Relaxed point defects in TaAlO4 (Cmmm)

Each is one defect in a periodic cell, named by the atoms that it adds and removes. Nearby atoms may have rearranged, and its site needn't be the most stable one. Unless it was free, the lattice is the bulk crystal's, which may come from another functional.

One O vacancy (Al13O51Ta13, charge +2), loosely relaxed in r2SCAN:
77
Lattice="-6.3797 6.4966 2.9872 3.1899 3.2483 8.9617 3.1899 9.7449 0" pbc="T T T"
O 0.077 1.282 1.424
Al 0.001 3.25 1.494
O -0.05 5.202 1.493
O -0.065 7.806 1.49
Al -0.108 9.756 1.545
O -0.008 11.696 1.493
O 1.243 9.739 2.938
O -1.218 3.231 2.969
O 1.22 3.253 2.988
O -2.146 6.499 2.989
Ta -0.006 6.506 2.988
O 1.928 6.512 2.971
Ta -3.214 9.729 2.986
O -1.234 9.742 3.017
Ta 3.229 9.743 2.993
O -5.162 9.77 3.005
O -1.958 12.966 2.987
Ta 0.008 13.005 2.987
O -3.117 14.948 4.413
Al 0.006 3.248 4.467
O -0.039 5.191 4.466
O -0.033 7.796 4.48
O -3.226 8.379 4.483
O 3.209 8.431 4.46
Al 0.007 9.751 4.47
O -3.201 11.034 4.487
O 3.217 11.054 4.459
O 0.002 11.702 4.477
Al -3.165 12.98 4.47
O -0.037 14.358 4.47
Al -2.99 6.494 4.682
O 1.233 9.745 5.93
O 1.952 13.005 5.933
O 1.242 3.265 6.012
Ta 0.066 6.484 5.982
O 1.996 6.471 5.984
Ta -3.194 9.732 5.975
O -1.225 9.735 5.955
Ta 3.2 9.746 5.972
O -1.996 12.994 5.964
Ta -0.033 13.003 5.968
O -1.182 16.242 5.977
O -1.915 6.488 6.1
Al 0.008 9.744 7.398
O -0.014 11.684 7.439
Al 3.084 12.995 7.408
O 3.261 4.535 7.549
O 0.008 5.177 7.482
Al 3.208 6.496 7.491
O 0.031 7.808 7.457
O -3.181 8.438 7.501
O 3.213 8.432 7.458
O -3.184 11.053 7.471
O 3.198 11.066 7.453
Al -3.181 12.99 7.465
O -0.021 14.297 7.48
Al 0.011 16.239 7.532
O 1.271 9.755 8.834
Ta 3.248 9.74 8.946
Ta -0.003 6.51 8.953
O 1.969 6.481 8.969
O -1.184 9.75 8.958
Ta -3.155 9.756 8.953
O 5.183 9.768 8.967
O -1.982 12.973 8.97
Ta -0.035 12.981 8.954
O 1.926 12.984 8.962
O 4.264 12.983 8.968
Ta 6.059 12.985 8.967
O 1.228 16.241 8.992
O -1.208 16.257 8.988
Al 0.198 9.744 10.255
O -0.018 7.858 10.458
O -0.039 11.625 10.473
O -0.007 14.276 10.463
Al 0.032 16.232 10.466
O 0.075 18.208 10.524

One Al vacancy (Al12O52Ta13, charge -3), loosely relaxed in r2SCAN:
77
Lattice="-6.3797 6.4966 2.9872 3.1899 3.2483 8.9617 3.1899 9.7449 0" pbc="T T T"
O 0.076 5.166 1.447
O 0.047 1.311 1.485
Al 0.019 3.25 1.484
O 0.068 7.827 1.459
Al 0.052 9.751 1.49
O 0.018 11.669 1.515
O -4.496 6.482 2.674
O -1.873 6.486 2.669
O 1.211 3.236 2.998
O -1.211 3.263 2.972
Ta -6.298 6.469 2.986
Ta -0.072 6.49 2.99
O 1.961 6.498 2.96
O -5.155 9.727 2.958
Ta -3.182 9.695 3.003
O -1.212 9.73 2.962
O 1.229 9.745 3.009
Ta 3.263 9.753 2.976
O -1.971 13.012 2.989
Ta 0 13.068 3.002
Al -0.019 3.249 4.486
O -0.046 5.189 4.484
Al 3.138 6.493 4.479
O -0.047 7.814 4.468
O 3.122 8.418 4.51
O -3.197 8.491 4.476
Al 0.016 9.77 4.457
O -3.181 11.067 4.476
O 3.114 11.076 4.522
O -0.01 11.672 4.481
Al -3.206 12.969 4.5
O 0.007 14.25 4.482
O -3.143 14.925 4.487
O 1.204 3.257 5.941
Ta -0.081 6.527 5.974
O 1.954 6.503 5.99
Ta -3.19 9.675 5.956
O -1.219 9.729 5.968
O 1.204 9.737 5.981
Ta 3.179 9.734 5.961
O -1.977 13.009 5.995
Ta -0.008 13.042 5.953
O 1.966 13.012 5.998
O -1.883 6.514 6.283
O -1.317 16.254 6.287
Al 0.003 9.752 7.444
O -3.207 11.072 7.442
O 3.131 4.589 7.453
O 0.061 5.158 7.478
Al 3.166 6.504 7.453
O 0.065 7.811 7.519
O 3.189 8.431 7.475
O -3.198 8.452 7.502
O 3.192 11.061 7.457
O -0.001 11.684 7.464
Al 3.214 12.988 7.478
O -0.003 14.304 7.492
Al -0.002 16.251 7.542
O -1.225 9.757 8.895
O 1.232 9.762 8.906
O 4.426 12.989 8.941
Ta 0.014 6.436 8.951
O 1.986 6.49 8.99
Ta -3.203 9.807 8.965
Ta 3.201 9.759 8.972
O 5.175 9.755 8.951
O -1.977 12.991 8.956
Ta 0 12.997 8.96
O 1.978 12.999 8.962
O -1.231 16.226 9.012
O 1.225 16.231 9.023
O 0.008 7.791 10.415
Al 0.002 9.738 10.375
O 0.004 11.684 10.425
O -0.064 18.179 10.4
O 0.001 14.305 10.457
Al -0.004 16.237 10.475

One Ta vacancy (Al13O52Ta12, charge -5), loosely relaxed in r2SCAN:
77
Lattice="-6.3797 6.4966 2.9872 3.1899 3.2483 8.9617 3.1899 9.7449 0" pbc="T T T"
O 0.106 7.848 1.448
Al -0.034 3.273 1.505
O -0.007 5.208 1.454
O 0.034 1.473 1.55
Al -0.016 9.814 1.551
O -0.11 11.772 1.774
Ta 3.19 9.758 2.638
O 1.211 3.33 3.01
O -1.292 3.412 3.012
O -4.051 5.838 2.961
O 1.998 6.434 3.003
Ta 0.037 6.456 2.955
O -1.873 6.605 2.965
O -1.245 9.705 2.988
O -5.168 9.843 2.984
O 1.218 9.789 2.99
O -1.982 12.991 3.028
Ta -0.124 13.513 2.953
Ta -3.231 9.684 3.081
O 0.049 7.864 4.411
O 3.159 8.421 4.442
Al 0.01 9.801 4.441
O -0.035 11.709 4.437
Al -0.024 3.283 4.483
O -0.013 5.236 4.477
Al -3.189 6.458 4.511
Al 3.191 6.497 4.48
O -3.285 8.372 4.484
O -3.166 11.016 4.516
O 3.198 11.105 4.458
Al -3.188 12.99 4.49
O -3.245 14.808 4.523
O 0.121 14.319 4.729
Ta 3.21 9.744 5.775
O 1.956 6.544 5.946
O 1.232 3.282 5.959
O -1.979 6.587 5.953
Ta -0.007 6.692 5.988
O -1.217 9.705 5.956
O 1.218 9.786 5.99
Ta 0.008 12.799 5.96
O -1.955 12.947 6.001
O 1.98 12.904 5.994
O -1.23 16.208 5.989
Ta -3.209 9.746 6.173
O -0.12 5.172 7.219
O 3.246 4.683 7.424
O 3.167 8.475 7.431
Al 3.19 13.033 7.437
Al 3.19 6.502 7.457
O 0.036 7.782 7.51
O -3.197 8.386 7.489
Al -0.008 9.69 7.506
O -3.158 11.069 7.505
O 3.287 11.119 7.463
O -0.048 11.627 7.535
O 0.014 14.254 7.47
Al 0.025 16.207 7.465
O 1.983 6.5 8.92
Ta 3.233 9.806 8.866
O -1.997 13.057 8.943
O 1.294 16.078 8.936
O -1.21 16.161 8.937
Ta 0.126 5.979 8.993
O 5.169 9.648 8.964
O -1.216 9.702 8.957
O 1.246 9.786 8.958
O 1.875 12.886 8.979
Ta -0.036 13.034 8.993
O 4.052 13.653 8.987
Ta -3.188 9.733 9.31
O 0.112 7.719 10.173
Al 0.018 9.676 10.396
Al 0.035 16.218 10.442
O -0.033 18.018 10.397
O -0.104 11.643 10.499
O 0.009 14.283 10.493

One Ta vacancy (Al13O52Ta12, charge -4, atomic moments summing to 0.9 μB), loosely relaxed in r2SCAN:
77
Lattice="-6.3797 6.4966 2.9872 3.1899 3.2483 8.9617 3.1899 9.7449 0" pbc="T T T"
O -0.006 5.197 1.439
O -0.019 1.45 1.528
Al -0.055 3.258 1.495
O 0.079 7.838 1.462
Al -0.026 9.762 1.64
O -0.065 11.775 1.72
Ta 3.192 9.746 2.638
Ta 0.038 6.431 2.942
O 1.202 3.314 2.988
O -1.306 3.431 2.996
O -4.054 5.838 2.971
O 1.999 6.43 3.001
O -1.87 6.597 2.962
O -1.249 9.714 3.022
O -5.175 9.818 2.974
O 1.219 9.773 3.013
O -1.973 12.979 3.022
Ta -0.135 13.524 2.965
Ta -3.242 9.697 3.087
Al -0.028 3.274 4.446
O 0.041 7.85 4.418
O 3.171 8.407 4.442
O 3.186 11.094 4.448
O -0.026 11.715 4.428
O -0.005 5.23 4.49
Al -3.194 6.462 4.513
Al 3.182 6.496 4.472
O -3.273 8.375 4.482
Al 0.007 9.797 4.468
O -3.173 11.023 4.511
Al -3.195 12.982 4.49
O -3.238 14.796 4.531
O 0.111 14.319 4.74
Ta 3.2 9.737 5.774
O 1.238 3.267 5.925
O -1.969 6.572 5.967
O 1.975 6.554 5.951
Ta 0.003 6.672 5.978
O -1.219 9.733 5.973
O 1.211 9.775 5.993
Ta 0.003 12.788 5.958
O -1.945 12.93 6.015
O 1.982 12.921 5.957
O -1.231 16.222 5.988
Ta -3.215 9.757 6.173
O -0.061 5.171 7.271
Al 3.205 13 7.325
O 3.208 4.679 7.431
O 3.167 8.463 7.438
O 3.254 11.112 7.448
Al 3.165 6.499 7.47
O 0.015 7.786 7.51
O -3.193 8.394 7.487
Al -0.003 9.692 7.514
O -3.166 11.077 7.507
O 0.034 14.264 7.474
Al 0.006 16.223 7.459
O 0.035 11.65 7.569
O 1.949 6.473 8.922
Ta 3.228 9.802 8.859
O 1.256 16.121 8.936
O -1.224 16.163 8.94
Ta 0.04 6.105 8.997
O -1.214 9.732 8.961
O 5.166 9.657 8.962
O 1.248 9.777 8.962
O 2.016 13.046 9.002
O -1.954 13.051 8.957
Ta -0.032 13.063 8.991
O 4.082 13.41 8.979
Ta -3.178 9.732 9.306
O 0.075 7.755 10.165
Al 0.022 9.71 10.419
O -0.043 18.028 10.4
O -0.042 11.665 10.476
O 0.022 14.294 10.492
Al 0.005 16.229 10.451

One interstitial O atom (Al13O53Ta13, charge -2), loosely relaxed in r2SCAN:
79
Lattice="-6.3797 6.4966 2.9872 3.1899 3.2483 8.9617 3.1899 9.7449 0" pbc="T T T"
Ta 0.004 0.066 0.055
O 2.014 6.351 0.064
O 0.005 7.785 1.406
O -0.017 1.302 1.521
Al -0.027 3.225 1.511
Al -0.019 9.729 1.493
O -0.012 11.654 1.494
O 0.035 5.161 1.601
O 1.233 3.192 2.944
O -1.231 3.263 2.983
O -4.404 6.503 2.967
O -1.939 6.49 3.008
O 2.069 6.65 2.966
Ta 0.064 6.69 2.984
O 1.193 9.627 2.997
O -1.237 9.711 3.002
O -5.194 9.796 2.978
Ta -3.224 9.813 2.981
O -1.982 12.941 2.961
Ta -0.031 12.931 2.986
Ta 3.189 9.554 3.061
O 0.333 5.215 4.226
O 3.187 11.081 4.327
Al 0.021 3.338 4.4
O -3.231 8.427 4.438
O -0.113 14.274 4.428
O -3.143 14.914 4.421
Al -3.207 6.477 4.465
Al -0.029 9.664 4.51
O -3.152 11.036 4.53
O 0.048 11.646 4.494
Al -3.083 12.977 4.523
O -0.066 7.729 4.576
O 3.174 8.487 4.603
O 2.003 14.049 5.611
Ta -0.152 6.08 5.922
O 1.156 3.229 5.98
O 1.878 6.397 5.987
O -2.036 6.603 6
O 1.171 9.608 5.978
Ta -3.193 9.664 5.98
O -1.237 9.691 5.982
Ta 3.035 10.138 6.045
O -1.855 13.015 6.002
Ta 0.292 13.003 5.962
O -1.235 16.196 5.97
O 2.003 11.949 6.33
Al 3.088 6.543 7.419
O -0.063 7.703 7.418
O 3.136 8.465 7.376
O 3.172 4.575 7.469
O -3.24 8.425 7.51
Al -0.025 9.648 7.465
O -3.208 11.024 7.456
O -0.117 11.634 7.499
Al -3.174 12.995 7.476
O 0.054 14.272 7.497
Al -0.072 16.225 7.51
O 0.004 5.092 7.626
Al 3.205 12.866 7.571
O 3.489 10.988 7.737
Ta -0.043 6.566 8.93
Ta -0.056 12.895 8.936
O 1.955 6.551 8.98
Ta 3.24 9.498 8.978
Ta -3.207 9.748 9
O -1.242 9.693 8.968
O 1.214 9.673 8.954
O 1.939 12.921 8.992
O -2.023 12.982 8.984
O 4.424 13.006 9.018
O 1.169 16.246 8.99
O -1.303 16.298 8.957
O -0.023 14.284 10.424
O -0.023 7.795 10.486
Al 0.034 9.724 10.476
O -0.029 11.663 10.489
Al -0.071 16.242 10.451
O -0.038 18.189 10.474

One interstitial O atom (Al13O53Ta13, charge -1, atomic moments summing to 0.9 μB), loosely relaxed in r2SCAN:
79
Lattice="-6.3797 6.4966 2.9872 3.1899 3.2483 8.9617 3.1899 9.7449 0" pbc="T T T"
Ta 0.016 0.068 0.042
O 1.997 6.367 0.049
O 0.005 7.781 1.4
O -0.008 1.293 1.531
Al -0.019 3.224 1.491
Al -0.013 9.734 1.514
O -0.014 11.66 1.482
O 0.033 5.171 1.608
O 1.244 3.198 2.925
O -1.236 3.255 2.934
O -4.405 6.509 2.969
O -1.941 6.496 3.006
O 2.049 6.642 2.977
Ta 0.045 6.713 2.988
O 1.197 9.633 3.009
Ta 3.19 9.575 3.042
O -1.224 9.704 3.018
O -5.189 9.79 2.979
Ta -3.209 9.795 2.991
O -1.982 12.935 2.963
Ta -0.022 12.935 2.974
O 0.287 5.22 4.247
Al 0.039 3.319 4.335
O 3.161 11.102 4.354
O -0.147 14.283 4.421
O -3.145 14.915 4.431
Al -3.204 6.479 4.464
Al 3.188 6.506 4.506
O -3.215 8.421 4.453
Al -0.008 9.677 4.526
O -3.153 11.045 4.521
O 0.049 11.657 4.503
Al -3.134 12.983 4.497
O -0.032 7.744 4.595
O 3.184 8.5 4.602
O 1.962 13.872 5.512
Ta -0.085 6.107 5.93
O 1.145 3.211 5.976
O 1.9 6.408 5.989
O -1.999 6.505 5.971
Ta -3.179 9.69 5.976
O -1.225 9.696 5.984
O 1.207 9.702 6.006
Ta 3.112 10.098 6.029
O -1.897 13.014 6.004
Ta 0.125 13.007 5.969
O -1.229 16.202 5.983
O 1.945 12.126 6.44
Al 3.125 6.537 7.425
O -0.04 7.693 7.398
O 3.155 8.461 7.367
O 3.172 4.563 7.455
O -3.218 8.413 7.485
Al -0.022 9.656 7.471
O -3.214 11.024 7.465
O -0.154 11.628 7.51
O 0.056 14.269 7.496
Al -0.042 16.217 7.494
O -0.02 5.079 7.598
Al 3.222 12.88 7.633
O 3.44 10.986 7.713
Ta -0.04 6.568 8.937
O 1.96 6.549 8.96
Ta 3.222 9.486 8.979
Ta -3.212 9.719 8.991
O -1.245 9.676 8.969
O 1.211 9.67 8.957
Ta -0.038 12.893 8.954
O 1.94 12.926 9.04
O -2.009 12.991 8.98
O 4.43 13.009 9.036
O 1.18 16.245 8.98
O -1.277 16.29 8.952
O -0.023 14.278 10.437
O -0.026 7.797 10.478
Al 0.025 9.723 10.473
O -0.029 11.657 10.496
Al -0.049 16.229 10.46
O -0.044 18.18 10.483

One interstitial Al atom (Al14O52Ta13, charge +3), loosely relaxed in r2SCAN:
79
Lattice="-6.3797 6.4966 2.9872 3.1899 3.2483 8.9617 3.1899 9.7449 0" pbc="T T T"
O -0.015 5.22 1.43
O -0.012 1.313 1.47
Al 0.001 3.271 1.477
O -0.003 7.828 1.531
Al -0.001 9.746 1.501
O 0.004 11.663 1.468
O -1.196 3.222 3.016
O 1.215 3.203 2.992
Ta -0.014 6.436 2.975
O -4.418 6.524 2.987
O -1.963 6.507 2.979
O 1.956 6.461 2.977
O -5.151 9.72 3.003
Ta -3.213 9.832 2.984
O -1.219 9.811 3.007
O 1.2 9.789 3.028
Ta 3.151 9.883 2.997
Ta 0.029 12.851 3.008
Ta -3.166 16.157 3.004
O -1.952 12.93 3.051
Al -3.184 6.575 4.444
O 3.183 8.359 4.363
O -0.031 14.388 4.351
Al 0.073 3.317 4.461
O 0.033 5.18 4.496
Al 3.134 6.434 4.473
O -0.025 7.772 4.476
O -3.164 8.456 4.478
Al -0.075 9.62 4.459
O -3.226 11.073 4.509
Al -3.253 13.01 4.471
O -3.212 14.954 4.552
O 3.012 10.997 4.678
O 0.197 11.774 4.697
O 1.209 3.242 5.987
O -1.985 6.432 5.968
Ta 0.001 6.486 5.985
O 1.983 6.548 5.994
Ta 3.386 9.282 5.99
O 1.225 9.65 5.975
Ta -3.182 9.727 5.972
O -1.209 9.753 5.977
Al 1.59 11.372 5.984
O -1.986 13.013 5.973
O 1.962 13.094 5.992
Ta -0.193 13.476 5.978
O -1.229 16.196 6.021
O 2.991 10.972 7.27
O 0.176 11.749 7.286
O 3.166 4.538 7.486
O 0.025 5.219 7.496
Al 3.186 6.419 7.518
O -0.035 7.809 7.46
O -3.181 8.438 7.477
Al -0.072 9.672 7.5
O -3.199 11.05 7.473
Al 3.263 13.114 7.509
Al 0.06 16.304 7.493
O 3.221 8.352 7.605
O 0.005 14.383 7.612
O 1.196 9.769 8.946
O 5.141 9.809 8.912
O 1.99 12.948 8.939
O -1.96 13.027 8.931
O 1.964 6.49 8.983
Ta 0.015 6.569 8.995
Ta -3.198 9.762 8.98
O -1.215 9.789 8.97
Ta 3.162 9.879 8.96
Ta 0.038 12.854 8.968
O 4.41 12.929 8.96
O -1.2 16.228 8.98
O 1.236 16.281 8.989
O 0.021 14.281 10.4
O 0.036 18.163 10.444
O 0.017 7.776 10.538
Al -0.001 9.724 10.488
O 0.013 11.68 10.495
Al 0.065 16.225 10.481

One interstitial Ta atom (Al13O52Ta14, charge +5), loosely relaxed in r2SCAN:
79
Lattice="-6.3797 6.4966 2.9872 3.1899 3.2483 8.9617 3.1899 9.7449 0" pbc="T T T"
O -0.076 7.762 1.447
O -0.002 11.7 1.416
O -0.088 1.35 1.506
Al -0.036 3.248 1.493
O 0.005 5.147 1.535
Al -0.058 9.685 1.593
O 1.918 6.575 2.927
O 1.163 3.213 3.003
O -1.276 3.252 2.954
O -1.982 6.497 3.001
Ta -0.032 6.519 3.017
O -4.386 6.582 3.003
Ta -6.244 6.652 3.002
O -5.216 9.713 2.979
Ta 3.153 9.749 2.964
Ta -3.248 9.784 2.992
O -1.275 9.812 3.011
O 1.176 9.752 2.997
O -2.018 12.904 2.993
Ta -0.021 12.85 2.999
Al -0.079 3.228 4.369
Al 3.04 6.498 4.446
Al -3.275 13.058 4.422
O -0.084 14.319 4.425
O -3.187 14.993 4.425
O 0.02 5.215 4.516
Al -3.173 6.501 4.509
O -0.068 7.869 4.46
O -3.212 8.444 4.475
O 3.179 8.407 4.46
Al -0.094 9.808 4.487
O 3.121 11.03 4.508
O -3.321 11.09 4.471
O -0.03 11.718 4.568
O 1.922 13.079 5.843
Ta -0.052 6.639 5.95
Ta 3.028 9.635 5.913
Ta -3.26 9.727 5.928
O -2.005 6.494 5.994
O 1.9 6.568 5.981
O 1.143 9.73 5.977
O -1.296 9.813 5.988
O -2.069 13.019 5.965
Ta -0.211 13.163 5.958
O -1.257 16.255 6.008
O 1.239 3.016 6.193
Al -0.068 9.819 7.424
O -3.318 11.108 7.446
O 0.034 11.734 7.418
O 3.107 4.616 7.459
O -0.005 5.303 7.488
Al 3.098 6.513 7.479
O -0.089 7.898 7.466
O 3.173 8.408 7.452
O -3.203 8.494 7.508
O 3.02 11.018 7.479
Al 4.794 11.314 7.501
Ta 2.879 13.191 7.481
O -0.029 14.325 7.534
Al -0.016 16.315 7.476
O 5.078 9.961 8.784
O 4.424 12.76 8.788
Ta -3.097 9.885 8.894
O -2.077 12.945 8.931
O 1.198 16.231 8.925
O 1.917 6.585 8.961
Ta -0.019 6.714 9.022
Ta 3.032 9.575 9.022
O 1.149 9.708 8.95
O -1.217 9.858 8.98
Ta -0.206 12.891 8.963
O 1.911 13.017 9.103
O -1.297 16.47 9.161
O -0.099 14.263 10.408
Al 0.172 16.05 10.424
O -0.085 7.854 10.542
Al 0.019 9.772 10.51
O -0.021 11.677 10.471
O 0.13 18.238 10.465

O in place of one Al atom (Al12O53Ta13, charge -1), loosely relaxed in r2SCAN:
78
Lattice="-6.3797 6.4966 2.9872 3.1899 3.2483 8.9617 3.1899 9.7449 0" pbc="T T T"
O 0.081 1.299 1.461
Al 0.01 3.253 1.496
O -0.014 5.202 1.51
O -0.028 7.801 1.515
Al -0.02 9.738 1.545
O 0.016 11.628 1.481
O -4.312 6.448 2.765
O -2.051 6.464 2.758
O -1.211 3.214 2.965
O 1.206 3.269 3.017
Ta 0.103 6.499 3.004
O 1.973 6.528 2.999
O -1.229 9.747 2.993
O 1.233 9.711 2.999
O -5.166 9.792 2.988
Ta -3.201 9.795 3.009
Ta 3.282 9.774 2.987
O -1.965 12.985 2.974
Ta 0.012 12.95 3.012
O -3.179 6.516 3.688
Al -0.026 3.248 4.482
O -0.058 5.187 4.457
O -0.069 7.791 4.466
O 3.141 8.421 4.519
O -3.229 8.613 4.485
Al 0.013 9.74 4.47
O -3.19 11.139 4.506
O 3.121 11.082 4.526
O -0.007 11.615 4.501
Al -3.13 13.002 4.484
O 0.002 14.132 4.476
O -3.113 14.932 4.481
Al 3.199 6.516 4.551
Ta 3.185 9.739 5.949
O 1.211 3.26 5.991
Ta -0.095 6.488 6
O 1.959 6.488 6.01
Ta -3.188 9.722 5.96
O -1.223 9.724 5.979
O 1.215 9.717 5.981
O -1.986 13.016 6.019
Ta -0.015 13.02 5.975
O 1.965 13.005 5.989
O -1.892 6.502 6.272
O -1.306 16.259 6.286
Al 0.002 9.736 7.412
O 3.215 4.56 7.522
O 0.059 5.138 7.495
Al 3.166 6.509 7.483
O 0.062 7.802 7.505
O 3.195 8.443 7.492
O -3.205 8.479 7.521
O -3.208 11.108 7.485
O 3.186 11.068 7.481
O 0.001 11.661 7.48
Al 3.146 12.99 7.46
O -0.002 14.287 7.507
Al 0.003 16.245 7.548
Ta -3.219 9.814 8.937
O -1.231 9.751 8.887
O 1.236 9.751 8.894
Ta 3.214 9.755 8.947
Ta 0.007 6.467 8.965
O 1.987 6.477 8.993
O 5.169 9.79 8.99
O 4.416 12.95 8.984
O -1.971 12.993 8.999
Ta 0.005 12.969 8.965
O 1.985 12.974 8.977
Ta 6.289 12.96 8.964
O 1.226 16.242 9.012
O -1.229 16.263 9.034
Al 0.001 9.723 10.219
O 0.016 7.767 10.429
O -0.001 14.329 10.438
O -0.006 11.696 10.459
Al 0.018 16.242 10.468
O 0.031 18.203 10.461

O in place of one Al atom (Al12O53Ta13, charge -3), loosely relaxed in r2SCAN:
78
Lattice="-6.3797 6.4966 2.9872 3.1899 3.2483 8.9617 3.1899 9.7449 0" pbc="T T T"
O 0.067 5.164 1.434
O 0.063 7.83 1.437
O 0.047 1.316 1.452
Al 0.013 3.259 1.463
Al 0.036 9.737 1.472
O -0.014 11.654 1.488
O -1.858 6.489 2.632
O -4.509 6.455 2.66
O 1.966 6.471 2.928
O 1.197 3.22 2.998
O -1.227 3.257 2.95
Ta -6.309 6.442 2.97
Ta -0.067 6.515 3.013
O -1.229 9.734 2.955
Ta -3.205 9.813 2.986
O 1.225 9.804 2.973
Ta 3.247 9.789 2.97
O -1.99 12.996 2.976
Ta -0.009 13.032 3.007
Al 3.141 6.484 4.435
O 0.162 7.86 4.392
O -3.378 8.539 4.38
Al 0.014 9.778 4.435
O -0.02 14.271 4.438
Al -0.025 3.253 4.473
O -0.04 5.176 4.476
O 3.114 8.426 4.488
O -3.178 11.074 4.488
O 3.085 11.083 4.523
O -0.013 11.697 4.489
Al -3.211 12.968 4.496
O -3.151 14.932 4.495
O -1.819 7.08 5.4
O 1.194 3.238 5.927
O 1.94 6.503 5.944
Ta -3.203 9.577 5.932
O -1.242 9.735 5.921
Ta -0.029 6.518 5.972
O 1.173 9.741 5.982
Ta 3.125 9.723 5.961
O -1.979 13.023 5.977
O 1.95 13.026 5.997
Ta -0.012 13.136 5.956
O -1.323 16.278 6.301
O -1.971 6.055 6.395
O 3.113 4.582 7.443
Al 3.162 6.499 7.445
Al -0.038 9.757 7.418
O -3.23 11.035 7.405
O -0.019 11.68 7.41
O 0.101 5.147 7.482
O -0.047 7.792 7.473
O -3.162 8.398 7.502
O 3.146 8.423 7.452
O 3.164 11.053 7.451
Al 3.207 12.969 7.471
O -0.111 14.274 7.562
Al -0.11 16.214 7.648
O 5.159 9.743 8.942
Ta -3.22 9.826 8.945
O -1.238 9.775 8.884
O 1.204 9.75 8.876
O -2.013 12.94 8.941
O 1.952 12.981 8.942
O 4.411 12.975 8.932
Ta -0.012 6.419 8.96
O 1.955 6.503 8.965
Ta 3.179 9.746 8.981
Ta -0.025 12.88 8.955
O 1.192 16.212 9.029
O -1.28 16.237 9.052
O -0.009 7.775 10.403
Al -0.003 9.722 10.375
O -0.034 14.302 10.394
O -0.075 18.176 10.378
O -0.018 11.674 10.46
Al -0.029 16.237 10.48
O -2 13.022 11.882

O in place of one Al atom (Al12O53Ta13, charge -5, atomic moments summing to 1.6 μB), loosely relaxed in r2SCAN:
78
Lattice="-6.3797 6.4966 2.9872 3.1899 3.2483 8.9617 3.1899 9.7449 0" pbc="T T T"
O 0.085 5.125 1.439
O 0.058 1.358 1.508
Al 0.002 3.245 1.502
O 0.07 7.863 1.456
Al 0.037 9.795 1.53
O 0.021 11.755 1.544
O 3.026 8.307 1.589
O -4.414 6.877 2.537
O -1.874 6.471 2.652
Ta 3.248 9.712 2.932
O 1.215 3.225 3.012
O -1.233 3.274 2.97
O 1.949 6.423 3.008
Ta -3.187 9.622 3.039
O -5.143 9.717 2.95
O -1.222 9.745 2.967
O 1.218 9.797 3.016
O -1.957 12.971 3.04
Ta -0.02 13.263 2.986
Ta -3.167 16.204 3.035
Ta -0.065 6.483 3.052
O -4.512 5.772 3.462
Al 0.017 9.788 4.45
O -0.025 11.673 4.442
Al -0.025 3.21 4.5
O -0.043 5.088 4.506
Al 3.144 6.49 4.507
O -0.029 7.901 4.478
O 3.111 8.392 4.544
O -3.17 8.482 4.533
O -3.196 11.041 4.477
O 3.13 11.079 4.537
Al -3.218 12.935 4.531
O 0.206 14.191 4.618
Ta -0.079 6.511 5.906
O 1.239 3.216 5.972
O 1.952 6.508 5.997
Ta -3.197 9.705 6.032
Ta 3.193 9.74 5.951
O -1.213 9.781 5.975
O 1.21 9.787 5.984
Ta 0.01 12.864 5.955
O 1.993 12.921 6.05
O -1.968 12.971 6.015
O -1.875 6.517 6.282
O -1.334 16.228 6.299
O 3.103 4.642 7.443
Al 0.017 9.73 7.43
O 0.072 5.116 7.489
Al 3.16 6.532 7.461
O 0.058 7.832 7.528
O -3.181 8.443 7.512
O 3.195 8.436 7.474
O -3.196 11.071 7.485
O 3.245 11.054 7.485
O 0.029 11.678 7.549
Al 3.215 12.962 7.49
O 0.012 14.296 7.45
Al -0.002 16.246 7.522
Ta 0.019 6.418 8.891
O 5.195 9.716 8.947
O -1.202 9.781 8.874
O 1.273 9.763 8.857
O 1.985 6.506 8.995
Ta 3.247 9.756 9.036
O -1.962 13.012 8.974
O 2.004 13.05 8.983
O 4.439 12.999 8.984
Ta 0.014 13.113 8.967
O -1.21 16.21 9.019
O 1.23 16.196 9.021
Ta -3.182 9.791 9.065
Al 0.11 9.799 10.257
O -0.025 7.875 10.366
O 0.09 11.723 10.375
O 0.027 18.119 10.432
O 0.009 14.313 10.501
Al 0.023 16.218 10.49
